Relaxed structures: I4/mcm Mo5Si3(101) on P63/mmc Mg(0001)

2 cells of Mo5Si3(101) on 12 of Mg(0001), with [010] along [1-210]; the film is strained by +0.7% and −2.2% in the plane and +0.6% along its normal. The learned potential PET-MAD placed the film on the substrate, for up to three pairs of terminations. DFT then relaxed up to 6 Å on each side of the interface, with the rest of the substrate held and the rest of the film rigid, and the same atoms of each slab alone.

The strained slab of I4/mcm Mo5Si3(101) alone (60 Mo and 36 Si atoms), relaxed in r2SCAN+rVV10:
96
Lattice="-4.7126 -8.1625 0 9.4253 -5.4417 0 0 0 25.6" pbc="T T F"
Mo 4.274 -10.737 6.903
Mo 1.918 -3.935 6.904
Si 4.194 -13.254 7.13
Si -1.362 -8.144 7.091
Si 5.707 -6.783 7.091
Si 1.838 -6.452 7.13
Mo 6.398 -9.205 7.2
Mo 4.042 -2.403 7.2
Si 1.886 -10.02 7.429
Mo -0.61 -5.713 7.423
Mo 6.459 -4.353 7.423
Si -0.47 -3.218 7.429
Mo 3.666 -8.227 7.636
Mo 1.31 -1.425 7.637
Mo -3.133 -6.566 8.068
Mo 3.936 -5.206 8.069
Mo 0.711 -8.165 8.719
Mo 7.78 -6.804 8.719
Si 5.008 -9.995 9.213
Si 2.652 -3.193 9.213
Mo 3.37 -11.83 9.412
Mo 0.434 -10.98 9.409
Mo 1.014 -5.028 9.412
Mo -1.922 -4.178 9.409
Si -4.327 -8.266 9.522
Si 2.742 -6.906 9.522
Mo -1.77 -8.899 9.658
Mo 5.299 -7.538 9.658
Si -0.98 -6.558 9.865
Si 6.089 -5.198 9.865
Mo 2.774 -9.386 10.281
Mo 0.418 -2.584 10.281
Mo -3.318 -6.401 10.944
Mo 3.751 -5.041 10.944
Si 0.424 -9.192 11.29
Si 7.493 -7.832 11.29
Mo 1.203 -6.863 11.591
Mo 8.272 -5.503 11.591
Mo 1.366 -11.558 11.677
Si -3.344 -8.85 11.699
Si 3.725 -7.49 11.699
Mo -0.99 -4.756 11.677
Mo 5.554 -9.359 11.824
Mo 3.198 -2.557 11.823
Si 3.893 -11.184 12.062
Si 1.536 -4.382 12.062
Mo -1.224 -7.622 12.462
Mo 5.845 -6.262 12.462
Mo 2.578 -9.259 13.132
Mo 0.222 -2.457 13.132
Si -2.534 -5.693 13.53
Si 4.535 -4.333 13.53
Mo -4.179 -7.534 13.781
Mo 2.889 -6.174 13.781
Mo 2.34 -12.123 13.887
Si -2.364 -9.405 13.869
Si 4.705 -8.045 13.869
Mo -0.017 -5.321 13.887
Mo 0.149 -10.031 13.999
Mo 7.218 -8.671 13.999
Si 0.929 -7.697 14.252
Si 7.998 -6.337 14.252
Mo 4.689 -10.488 14.662
Mo 2.332 -3.685 14.662
Mo -1.404 -7.522 15.294
Mo 5.665 -6.162 15.294
Si 2.348 -10.288 15.709
Si -0.008 -3.485 15.709
Mo 3.139 -7.951 15.897
Mo 0.782 -1.149 15.897
Mo 3.293 -12.691 16.121
Si -1.376 -9.975 16.052
Si 5.692 -8.615 16.052
Mo 0.936 -5.889 16.121
Mo -1.959 -5.021 16.21
Mo 5.11 -3.661 16.21
Si -3.618 -6.85 16.333
Si 3.451 -5.49 16.333
Mo 0.681 -8.728 16.873
Mo 7.75 -7.368 16.873
Mo 4.493 -10.312 17.502
Mo 2.137 -3.51 17.502
Mo -2.31 -8.634 17.921
Mo 4.759 -7.273 17.921
Si -0.521 -6.848 18.082
Si 6.548 -5.487 18.082
Mo 1.95 -11.145 18.215
Mo -0.407 -4.343 18.215
Mo 4.38 -13.137 18.293
Mo 2.024 -6.335 18.293
Si -0.486 -10.39 18.441
Si 6.583 -9.03 18.441
Si 2.735 -8.726 18.461
Si 0.378 -1.924 18.461
Mo -2.872 -6.106 18.662
Mo 4.197 -4.746 18.662

The interface (60 Mg, 60 Mo and 36 Si atoms), relaxed in r2SCAN+rVV10:
156
Lattice="-4.7126 -8.1625 0 9.4253 -5.4417 0 0 0 38.4" pbc="T T F"
Mg 1.571 -9.976 6.915
Mg 4.713 -9.976 6.915
Mg -3.142 -7.255 6.915
Mg 0 -7.255 6.915
Mg 3.142 -7.255 6.915
Mg 6.284 -7.255 6.915
Mg -1.571 -4.534 6.915
Mg 1.571 -4.534 6.915
Mg 4.713 -4.534 6.915
Mg 7.855 -4.534 6.915
Mg 0 -1.814 6.915
Mg 3.142 -1.814 6.915
Mg 4.714 -11.791 9.531
Mg 0.001 -9.07 9.531
Mg 3.143 -9.07 9.531
Mg 6.285 -9.07 9.531
Mg -1.57 -6.35 9.531
Mg 1.572 -6.35 9.531
Mg 4.714 -6.35 9.531
Mg 7.856 -6.35 9.531
Mg 0.001 -3.629 9.531
Mg 3.143 -3.629 9.531
Mg 6.285 -3.629 9.531
Mg 1.572 -0.908 9.531
Mg 1.571 -9.976 12.128
Mg 4.713 -9.976 12.128
Mg -3.142 -7.256 12.128
Mg 0 -7.256 12.128
Mg 3.142 -7.256 12.128
Mg 6.284 -7.256 12.128
Mg -1.571 -4.535 12.128
Mg 1.571 -4.535 12.128
Mg 4.713 -4.535 12.128
Mg 7.854 -4.535 12.128
Mg 0 -1.814 12.128
Mg 3.142 -1.814 12.128
Mg -3.128 -9.05 14.616
Mg 1.541 -6.288 14.634
Mg 6.3 -3.698 14.57
Mg 3.129 -9.149 14.705
Mg 6.188 -9.076 14.707
Mg 0.017 -8.996 14.702
Mg 7.836 -6.433 14.717
Mg 0.051 -3.59 14.697
Mg 4.74 -11.827 14.836
Mg -1.608 -6.351 14.836
Mg 4.727 -6.317 14.811
Mg 3.21 -3.631 14.796
Mg 2.953 -7.327 17.039
Mg 1.217 -10.359 17.056
Mg -1.628 -9.825 17.147
Mg -1.635 -4.242 17.132
Mg 7.653 -4.61 17.201
Mg 0.166 -1.525 17.212
Mg 1.565 -4.554 17.327
Mg 6.203 -7.274 17.475
Mg -0.007 -7.136 17.467
Mg 4.295 -9.954 17.65
Mg 4.518 -4.884 18.373
Mg -2.771 -6.51 18.539
Si 1.28 -9.075 19.41
Si -1.125 -2.438 19.407
Mo 1.973 -11.46 19.519
Si -2.725 -8.939 19.486
Si 4.354 -7.466 19.477
Mo -0.361 -4.823 19.505
Mo 1.93 -6.717 19.555
Mo 8.957 -5.489 19.603
Mo 6.179 -9.255 19.774
Mo 3.905 -2.415 19.82
Si 4.586 -11.195 20.017
Si 2.278 -4.302 19.989
Mo -0.614 -7.647 20.417
Mo 6.493 -6.287 20.381
Mo 3.27 -9.255 21.063
Mo 0.894 -2.477 21.097
Si -1.907 -5.649 21.294
Si 5.185 -4.29 21.289
Mo 2.958 -12.095 21.738
Mo -3.486 -7.549 21.692
Mo 3.589 -6.167 21.686
Mo 0.611 -5.289 21.729
Si -1.738 -9.398 21.79
Si 5.338 -8.026 21.769
Mo -1.555 -3.214 21.948
Mo 0.813 -10.006 21.962
Si 1.569 -7.655 22.073
Si 8.628 -6.309 22.108
Mo 5.384 -10.512 22.519
Mo 3.04 -3.709 22.529
Mo -0.744 -7.519 23.216
Mo 6.316 -6.156 23.218
Si 3.021 -10.305 23.576
Si 0.665 -3.511 23.591
Mo 3.783 -7.981 23.852
Mo 1.425 -1.183 23.858
Mo 3.94 -12.678 23.952
Si -0.77 -9.959 23.977
Si 6.296 -8.601 23.971
Mo 1.59 -5.879 23.952
Mo -1.315 -5.035 24.06
Mo 5.755 -3.67 24.065
Si -2.956 -6.882 24.333
Si 4.117 -5.521 24.34
Mo 1.353 -8.744 24.728
Mo -1.003 -1.942 24.728
Mo 5.155 -10.381 25.398
Mo 2.798 -3.579 25.398
Si 0.042 -6.815 25.796
Si 7.111 -5.454 25.796
Mo -1.603 -8.656 26.047
Mo 5.466 -7.295 26.047
Mo 4.919 -13.244 26.159
Si 0.201 -10.519 26.159
Si 7.27 -9.159 26.159
Mo 2.563 -6.442 26.159
Mo 2.711 -11.159 26.271
Mo 0.355 -4.357 26.271
Si 3.501 -8.81 26.493
Si 1.145 -2.008 26.493
Mo -2.152 -6.164 26.912
Mo 4.917 -4.804 26.912
Mo 1.175 -8.645 27.556
Mo 8.244 -7.284 27.556
Si 4.941 -11.409 27.956
Si 2.585 -4.607 27.956
Mo 5.72 -9.066 28.206
Mo 3.363 -2.264 28.206
Si 1.186 -11.083 28.338
Si -1.17 -4.281 28.338
Mo -3.533 -8.378 28.385
Mo 3.536 -7.018 28.385
Mo 0.63 -6.113 28.475
Mo 7.699 -4.753 28.475
Si -1.01 -7.97 28.635
Si 6.059 -6.61 28.635
Mo 3.28 -9.804 29.097
Mo 0.924 -3.002 29.097
Mo -2.379 -6.041 29.73
Mo 4.689 -4.681 29.73
Mo 0.389 -9.676 30.262
Mo 7.458 -8.315 30.262
Si 2.05 -7.779 30.354
Si -0.306 -0.977 30.354
Mo 4.513 -12.117 30.511
Mo 2.156 -5.315 30.511
Mo -2.453 -8.908 30.585
Mo 4.616 -7.548 30.585
Si 1.998 -11.664 30.693
Si -0.358 -4.862 30.693
Si 5.558 -9.842 30.953
Mo -0.307 -7.326 31.015
Mo 6.762 -5.966 31.015
Si 3.201 -3.04 30.953
Mo 3.142 -9.706 31.549
Mo 0.786 -2.904 31.549

The strained slab of I4/mcm Mo5Si3(101) alone (60 Mo and 36 Si atoms), relaxed in r2SCAN+rVV10:
96
Lattice="-4.7126 -8.1625 0 9.4253 -5.4417 0 0 0 25.6" pbc="T T F"
Si 1.212 -9.209 6.662
Si -1.144 -2.406 6.663
Mo 2.063 -11.577 6.909
Si -2.673 -8.748 6.852
Si 4.396 -7.388 6.853
Mo -0.295 -4.775 6.91
Mo 1.907 -6.844 7.062
Mo 8.976 -5.483 7.062
Si 4.691 -11.16 7.212
Mo 6.239 -9.191 7.242
Si 2.334 -4.358 7.211
Mo 3.882 -2.388 7.241
Mo -0.518 -7.674 7.785
Mo 6.551 -6.314 7.786
Mo 3.276 -9.281 8.279
Mo 0.92 -2.479 8.279
Si -1.921 -5.663 8.544
Si 5.147 -4.302 8.541
Mo 2.973 -12.077 9.037
Mo -3.501 -7.513 9.039
Mo 3.568 -6.153 9.039
Mo 0.618 -5.275 9.037
Si -1.782 -9.374 9.137
Si 5.287 -8.013 9.137
Mo 0.782 -10.027 9.252
Mo -1.574 -3.224 9.253
Si 1.597 -7.7 9.501
Si 8.665 -6.34 9.501
Mo 5.377 -10.5 9.847
Mo 3.021 -3.698 9.847
Mo -0.747 -7.506 10.55
Mo 6.322 -6.145 10.55
Si 3.012 -10.301 10.893
Si 0.656 -3.499 10.893
Mo 3.773 -7.987 11.189
Mo 1.416 -1.184 11.189
Mo 3.944 -12.661 11.3
Si -0.769 -9.96 11.303
Si 6.3 -8.599 11.304
Mo 1.588 -5.859 11.3
Mo -1.304 -5.027 11.396
Mo 5.765 -3.666 11.396
Si -2.951 -6.872 11.675
Si 4.118 -5.512 11.674
Mo 1.349 -8.733 12.059
Mo -1.008 -1.931 12.059
Mo 5.15 -10.37 12.73
Mo 2.794 -3.568 12.73
Si 0.038 -6.804 13.128
Si 7.107 -5.443 13.128
Mo -1.607 -8.645 13.379
Mo 5.462 -7.284 13.379
Mo 4.914 -13.233 13.491
Si 0.196 -10.508 13.491
Si 7.265 -9.148 13.491
Mo 2.558 -6.431 13.491
Mo 2.706 -11.148 13.603
Mo 0.35 -4.346 13.603
Si 3.496 -8.799 13.825
Si 1.14 -1.997 13.825
Mo -2.156 -6.153 14.243
Mo 4.912 -4.793 14.243
Mo 1.17 -8.634 14.887
Mo 8.239 -7.273 14.887
Si 4.936 -11.398 15.288
Si 2.58 -4.596 15.288
Mo 5.715 -9.055 15.537
Mo 3.358 -2.253 15.537
Si 1.181 -11.072 15.67
Mo -3.538 -8.367 15.716
Mo 3.531 -7.007 15.716
Si -1.175 -4.27 15.67
Mo 0.625 -6.102 15.806
Mo 7.694 -4.742 15.806
Si -1.014 -7.959 15.966
Si 6.055 -6.599 15.966
Mo 3.276 -9.793 16.429
Mo 0.919 -2.991 16.429
Mo -2.384 -6.03 17.062
Mo 4.685 -4.67 17.062
Mo 0.385 -9.665 17.594
Mo 7.454 -8.304 17.594
Si 2.045 -7.768 17.685
Si -0.311 -0.966 17.685
Mo 4.508 -12.106 17.843
Mo 2.152 -5.304 17.843
Mo -2.457 -8.897 17.917
Mo 4.611 -7.537 17.917
Si 1.993 -11.653 18.025
Si -0.363 -4.851 18.025
Si 5.553 -9.831 18.285
Mo -0.312 -7.315 18.346
Mo 6.757 -5.955 18.346
Si 3.197 -3.029 18.285
Mo 3.137 -9.695 18.881
Mo 0.781 -2.893 18.881

The interface (60 Mg, 60 Mo and 36 Si atoms), relaxed in r2SCAN+rVV10:
156
Lattice="-4.7126 -8.1625 0 9.4253 -5.4417 0 0 0 38.4" pbc="T T F"
Mg 1.571 -9.976 7.055
Mg 4.713 -9.976 7.055
Mg -3.142 -7.255 7.055
Mg 0 -7.255 7.055
Mg 3.142 -7.255 7.055
Mg 6.284 -7.255 7.055
Mg -1.571 -4.534 7.055
Mg 1.571 -4.534 7.055
Mg 4.713 -4.534 7.055
Mg 7.855 -4.534 7.055
Mg 0 -1.814 7.055
Mg 3.142 -1.814 7.055
Mg 4.714 -11.791 9.671
Mg 0.001 -9.07 9.671
Mg 3.143 -9.07 9.671
Mg 6.285 -9.07 9.671
Mg -1.57 -6.35 9.671
Mg 1.572 -6.35 9.671
Mg 4.714 -6.35 9.671
Mg 7.856 -6.35 9.671
Mg 0.001 -3.629 9.671
Mg 3.143 -3.629 9.671
Mg 6.285 -3.629 9.671
Mg 1.572 -0.908 9.671
Mg 1.571 -9.976 12.268
Mg 4.713 -9.976 12.268
Mg -3.142 -7.256 12.268
Mg 0 -7.256 12.268
Mg 3.142 -7.256 12.268
Mg 6.284 -7.256 12.268
Mg -1.571 -4.535 12.268
Mg 1.571 -4.535 12.268
Mg 4.713 -4.535 12.268
Mg 7.854 -4.535 12.268
Mg 0 -1.814 12.268
Mg 3.142 -1.814 12.268
Mg -3.116 -9.055 14.691
Mg -1.561 -6.279 14.729
Mg 3.163 -9.011 14.795
Mg 6.246 -3.686 14.764
Mg 4.563 -11.765 14.871
Mg 6.211 -9.133 14.937
Mg 0.007 -8.984 14.938
Mg 4.698 -6.359 14.883
Mg 1.603 -6.275 14.869
Mg 0.013 -3.677 14.857
Mg 7.837 -6.47 15.012
Mg 3.102 -3.529 15.002
Mg -3.148 -7.245 16.977
Mg 1.781 -10.174 17.147
Mg 0.459 -1.874 17.221
Mg 4.869 -4.468 17.345
Mg -0.125 -6.85 17.421
Mg 2.936 -7.261 17.488
Mg -1.57 -4.336 17.499
Mg 7.868 -4.83 17.579
Mg -1.388 -9.615 17.768
Mg 5.729 -7.486 17.782
Mg 4.806 -10.372 18.087
Mg 2.052 -4.269 18.21
Mo 0.963 -8.656 19.239
Mo 8.038 -7.275 19.245
Mo -2.712 -6.841 19.632
Mo 4.236 -5.612 19.735
Si 2.281 -10.632 19.934
Si 4.535 -13.46 20.047
Si -0.103 -3.776 20.036
Mo 4.516 -2.848 20.049
Mo 6.837 -9.557 20.102
Si 2.055 -6.659 20.086
Mo 1.447 -1.81 20.134
Mo 3.772 -8.573 20.168
Mo -0.425 -6.239 20.445
Mo 6.679 -4.935 20.352
Si -1.22 -8.643 20.576
Si 5.85 -7.265 20.649
Mo 4.473 -11.141 21.034
Mo 2.099 -4.351 21.092
Mo 1.158 -8.702 21.752
Mo 8.248 -7.319 21.775
Si -2.61 -5.899 22.079
Si 4.47 -4.542 22.091
Mo -3.42 -8.238 22.326
Mo 3.632 -6.887 22.34
Mo 5.892 -9.012 22.405
Si 1.155 -6.255 22.437
Si 8.234 -4.878 22.395
Mo 3.542 -2.213 22.373
Mo 1.718 -11.194 22.564
Mo -0.653 -4.371 22.599
Si 3.374 -9.356 22.784
Si 1.026 -2.541 22.785
Mo -0.964 -7.479 23.183
Mo 6.113 -6.12 23.18
Mo 4.658 -11.285 23.887
Mo 2.297 -4.476 23.897
Si 0.345 -9.432 24.26
Si 7.414 -8.059 24.28
Mo 1.98 -7.575 24.517
Mo -0.368 -0.761 24.504
Mo 4.907 -8.432 24.624
Si 0.189 -5.709 24.627
Si 7.258 -4.348 24.627
Mo 2.55 -1.63 24.624
Mo -2.326 -5.079 24.744
Mo 4.743 -3.718 24.744
Si -3.102 -7.421 24.991
Si 3.967 -6.061 24.991
Mo 2.541 -10.071 25.39
Mo 0.185 -3.269 25.39
Mo -0.777 -7.597 26.06
Mo 6.292 -6.237 26.06
Si 4.867 -10.242 26.459
Si 2.511 -3.439 26.459
Mo 4.103 -12.587 26.712
Mo 1.747 -5.785 26.712
Mo 3.937 -7.877 26.808
Si -0.781 -5.146 26.801
Si 6.288 -3.785 26.801
Mo 1.581 -1.075 26.808
Mo -0.229 -10.09 26.928
Mo 6.84 -8.73 26.928
Si 1.405 -8.26 27.159
Si 8.475 -6.899 27.159
Mo -2.888 -6.385 27.583
Mo 4.181 -5.024 27.583
Mo 2.739 -10.19 28.256
Mo 0.383 -3.388 28.256
Si -1.551 -8.306 28.645
Si 5.518 -6.946 28.645
Mo 0.062 -6.457 28.828
Mo 7.131 -5.096 28.828
Mo 2.931 -7.347 29.012
Si -1.775 -4.568 28.978
Si 5.294 -3.208 28.978
Mo 0.575 -0.545 29.012
Mo 5.171 -9.396 29.102
Mo 2.815 -2.594 29.102
Si 4.415 -11.749 29.39
Si 2.058 -4.947 29.39
Mo 0.651 -8.973 29.8
Mo 7.72 -7.612 29.8
Mo -2.625 -6.489 30.355
Mo 4.444 -5.129 30.355
Mo 2.159 -11.591 30.856
Si 2.959 -9.204 30.881
Mo -0.197 -4.789 30.856
Si 0.602 -2.401 30.881
Mo -2.12 -9.061 31.096
Mo 4.949 -7.701 31.096
Mo 2.014 -6.746 31.15
Mo 9.083 -5.386 31.15
Si 6.724 -9.52 31.259
Si 4.368 -2.718 31.259
Si -0.412 -7.232 31.401
Si 6.657 -5.872 31.401

The strained slab of I4/mcm Mo5Si3(101) alone (60 Mo and 36 Si atoms), relaxed in r2SCAN+rVV10:
96
Lattice="-4.7126 -8.1625 0 9.4253 -5.4417 0 0 0 25.6" pbc="T T F"
Mo 0.947 -8.646 6.699
Mo 8.012 -7.286 6.701
Mo -2.804 -6.823 7.238
Mo 4.266 -5.462 7.238
Si 2.25 -10.678 7.314
Si -0.107 -3.876 7.315
Si 2.082 -6.648 7.461
Si 9.151 -5.289 7.462
Mo 6.854 -9.664 7.624
Mo 4.497 -2.864 7.623
Si -1.262 -8.683 7.843
Mo 3.724 -8.656 7.78
Mo 1.368 -1.854 7.779
Si 5.806 -7.32 7.854
Mo -0.447 -6.303 7.961
Mo 6.623 -4.942 7.961
Mo 4.427 -11.134 8.522
Mo 2.071 -4.332 8.522
Mo 1.095 -8.707 9.155
Mo 8.165 -7.346 9.157
Si -2.635 -5.878 9.609
Si 4.433 -4.517 9.61
Mo -3.436 -8.227 9.784
Mo 3.633 -6.867 9.784
Mo 3.521 -2.155 9.849
Mo 5.878 -8.96 9.851
Si 1.137 -6.242 9.9
Si 8.207 -4.881 9.9
Mo 1.692 -11.16 10.062
Mo -0.664 -4.358 10.062
Si 3.348 -9.333 10.283
Si 0.992 -2.53 10.282
Mo -0.99 -7.461 10.682
Mo 6.079 -6.101 10.681
Mo 4.638 -11.258 11.377
Mo 2.282 -4.455 11.377
Si 0.329 -9.403 11.74
Si 7.398 -8.042 11.741
Mo 1.968 -7.548 11.983
Mo -0.388 -0.746 11.983
Mo 4.888 -8.41 12.101
Si 0.171 -5.686 12.104
Si 7.239 -4.325 12.104
Mo 2.532 -1.608 12.101
Mo -2.345 -5.056 12.221
Mo 4.724 -3.695 12.221
Si -3.121 -7.398 12.468
Si 3.948 -6.038 12.468
Mo 2.522 -10.048 12.867
Mo 0.166 -3.246 12.867
Mo -0.796 -7.574 13.537
Mo 6.273 -6.214 13.537
Si 4.848 -10.219 13.936
Si 2.492 -3.417 13.936
Mo 4.084 -12.565 14.189
Mo 1.728 -5.763 14.189
Mo 3.918 -7.854 14.285
Si -0.8 -5.123 14.278
Si 6.269 -3.762 14.278
Mo 1.562 -1.052 14.285
Mo -0.248 -10.067 14.405
Mo 6.821 -8.707 14.405
Si 1.387 -8.237 14.636
Si 8.456 -6.877 14.636
Mo -2.907 -6.362 15.06
Mo 4.162 -5.001 15.06
Mo 2.721 -10.167 15.733
Mo 0.364 -3.365 15.733
Si -1.57 -8.284 16.122
Si 5.499 -6.923 16.122
Mo 0.043 -6.434 16.305
Mo 7.112 -5.073 16.305
Mo 2.912 -7.324 16.489
Si -1.794 -4.546 16.455
Si 5.275 -3.185 16.455
Mo 0.556 -0.522 16.489
Mo 5.152 -9.373 16.579
Mo 2.796 -2.571 16.579
Si 4.396 -11.726 16.867
Si 2.04 -4.924 16.867
Mo 0.632 -8.95 17.277
Mo 7.701 -7.59 17.277
Mo -2.644 -6.466 17.831
Mo 4.425 -5.106 17.831
Mo 2.14 -11.569 18.333
Mo -0.216 -4.766 18.333
Si 2.94 -9.181 18.358
Si 0.583 -2.379 18.358
Mo -2.139 -9.038 18.572
Mo 4.93 -7.678 18.572
Mo 1.996 -6.723 18.627
Mo 9.065 -5.363 18.627
Si 6.706 -9.497 18.736
Si 4.349 -2.695 18.736
Si -0.431 -7.21 18.878
Si 6.638 -5.849 18.878
